Relaxed structures: Pm-3m VTc(110) on Pm-3m ErMg(110)

3 cells of VTc(110) on 2 of ErMg(110), with [1-11] along [1-10]; the film is strained by +1.9% and +1.9% in the plane and −1.4% along its normal. The learned potential PET-MAD placed the film on the substrate, for up to three pairs of terminations. DFT then relaxed up to 6 Å on each side of the interface, with the rest of the substrate held and the rest of the film rigid, and the same atoms of each slab alone.

The interface (10 Er, 10 Mg, 18 Tc and 18 V atoms), relaxed in r2SCAN+rVV10:
56
Lattice="0 5.3012 0 -7.497 0 0 0 0 38.4" pbc="T T F"
Mg -5.624 2.641 7.403
Mg -1.876 2.641 7.403
Er -3.749 5.29 7.557
Er -0.001 5.29 7.557
Er -3.754 2.649 10.092
Er -0.005 2.649 10.092
Mg -5.622 0 10.176
Mg -1.874 0 10.176
Er -3.749 0 12.826
Er 0 0 12.826
Mg -5.623 2.651 12.826
Mg -1.874 2.651 12.826
Mg -5.599 0.011 15.506
Mg -1.89 0.004 15.497
Er -7.492 2.657 15.485
Er -3.745 2.659 15.509
Er -0.006 0.021 18.138
Mg -5.747 2.583 18.217
Mg -1.732 2.749 18.225
Er -3.729 0.007 18.252
Tc -4.981 0.853 20.64
Tc -7.445 2.591 20.606
Tc -2.398 4.359 20.633
V -2.428 1.659 20.705
V -4.888 3.518 20.702
V -7.418 5.225 20.821
Tc -1.179 0.824 22.73
V -6.15 1.717 22.706
Tc -3.668 2.588 22.723
V -1.187 3.45 22.713
Tc -6.161 4.345 22.726
V -3.668 5.237 22.729
Tc -4.92 0.819 24.808
V -2.422 1.703 24.825
Tc -7.419 2.587 24.807
V -4.914 3.465 24.823
Tc -2.421 4.353 24.809
V -7.416 5.235 24.823
Tc -1.169 0.817 26.898
V -6.168 1.702 26.892
Tc -3.668 2.584 26.898
V -1.17 3.469 26.892
Tc -6.167 4.351 26.898
V -3.669 5.236 26.892
Tc -4.917 0.818 28.966
V -2.417 1.702 29.001
Tc -7.416 2.585 28.966
V -4.916 3.469 29.001
Tc -2.418 4.352 28.966
V -7.415 5.236 29.001
Tc -1.163 0.818 30.959
V -6.161 1.7 30.974
Tc -3.663 2.586 30.959
V -1.163 3.467 30.974
Tc -6.162 4.353 30.959
V -3.662 5.234 30.974

The strained slab of Pm-3m VTc(110) alone (18 Tc and 18 V atoms), relaxed in r2SCAN+rVV10:
36
Lattice="0 5.3012 0 -7.497 0 0 0 0 24" pbc="T T F"
Tc -4.911 0.821 6.871
V -2.413 1.704 6.888
Tc -7.41 2.588 6.871
V -4.912 3.471 6.888
Tc -2.412 4.355 6.871
V -7.411 5.238 6.888
V -6.162 1.705 8.834
V -1.164 3.472 8.834
V -3.663 5.239 8.834
Tc -1.163 0.821 8.86
Tc -3.662 2.588 8.86
Tc -6.161 4.355 8.86
Tc -4.912 0.821 10.952
V -2.413 1.705 10.96
Tc -7.411 2.588 10.952
V -4.912 3.472 10.96
Tc -2.413 4.355 10.952
V -7.411 5.239 10.96
Tc -1.163 0.82 13.033
V -6.162 1.705 13.028
Tc -3.662 2.587 13.033
V -1.164 3.472 13.028
Tc -6.161 4.354 13.033
V -3.663 5.239 13.028
Tc -4.911 0.821 15.102
V -2.411 1.705 15.136
Tc -7.41 2.588 15.102
V -4.91 3.472 15.136
Tc -2.412 4.356 15.102
V -7.409 5.239 15.136
Tc -1.157 0.822 17.094
V -6.155 1.703 17.109
Tc -3.656 2.589 17.094
V -1.157 3.47 17.109
Tc -6.156 4.356 17.094
V -3.656 5.237 17.109
